Relaxed point defects in GaNa3As2Sr2Te2 (Ibam)

Each is one defect in a periodic cell, named by the atoms that it adds and removes. Nearby atoms may have rearranged, and its site needn't be the most stable one. Unless it was free, the lattice is the bulk crystal's, which may come from another functional.

One Te vacancy (As16Ga8Na24Sr16Te15), relaxed in r2SCAN+rVV10:
79
Lattice="-13.2836 0 0 -16.6045 -13.2109 3.2859 19.9254 0 13.1434" pbc="T T T"
Na -3.339 -0.064 1.634
Ga -0.028 -0.003 1.628
Na -8.193 -2.135 3.161
As -21.873 -11.794 3.284
As -15.346 -11.777 3.289
Na -18.21 -11.082 3.284
Na -24.623 -10.567 3.283
Sr -14.976 -8.491 3.287
Sr -21.539 -8.401 3.286
Te -18.281 -8.153 3.287
Te -14.948 -5.118 3.285
Te -8.378 -5.077 3.284
Sr -5.016 -4.796 3.284
Sr -11.662 -4.681 3.283
Na -1.479 -2.181 3.267
As -5.321 -1.414 3.252
As 1.389 -1.372 3.256
Ga -23.279 -13.156 4.912
Na -26.554 -13.008 4.882
Na -3.338 -0.067 4.925
Ga -0.01 -0.036 4.933
Na 3.343 -0.02 4.922
Ga 6.627 -0.027 4.922
Te -11.564 -5.103 6.532
As -18.002 -11.846 6.583
As -11.308 -11.767 6.598
Na -8.419 -11.094 6.598
Sr -11.571 -8.448 6.596
Sr -4.925 -8.417 6.574
Te -14.871 -8.171 6.559
Te -8.25 -8.167 6.558
Te -4.921 -5.068 6.572
Sr -8.245 -4.808 6.573
Sr -1.611 -4.815 6.574
Na -5.135 -2.154 6.593
Na 1.501 -2.171 6.609
As -1.364 -1.442 6.557
As 5.279 -1.434 6.59
Na -15.147 -11.079 6.654
Ga -0.018 -0.017 8.221
Na 3.308 -0.049 8.218
Ga 6.637 -0.026 8.22
Na 9.989 -0.011 8.226
As -15.238 -11.841 9.844
Na -4.827 -11.09 9.845
As -8.593 -11.846 9.868
Na -11.464 -11.091 9.857
Sr -8.341 -8.425 9.856
Sr -1.699 -8.42 9.858
Te -11.669 -8.17 9.855
Te -5.027 -8.171 9.86
Te -1.712 -5.06 9.859
Te 4.93 -5.072 9.857
Sr -5.024 -4.817 9.867
Sr 1.612 -4.806 9.851
Na 5.179 -2.165 9.872
As 1.322 -1.405 9.882
As 8.037 -1.372 9.891
Na -1.563 -2.127 9.973
Na 16.589 -0.063 11.508
As -11.357 -11.836 13.136
As -4.667 -11.757 13.118
Na -8.496 -11.075 13.068
Na -1.778 -11.093 13.12
Sr -4.928 -8.436 13.121
Sr 1.719 -8.415 13.141
Te 1.716 -5.07 13.143
Sr 5.03 -4.815 13.142
Sr 11.676 -4.829 13.138
Na 14.703 -2.159 13.134
Na 8.231 -2.119 13.116
As 5.292 -1.446 13.144
As 11.871 -1.362 13.143
Te -1.607 -8.169 13.157
Te 5.058 -8.167 13.156
Te 8.361 -5.084 13.179
Ga -9.985 -13.208 14.797
Ga -3.356 -13.153 14.798
Na -6.626 -13.001 14.834
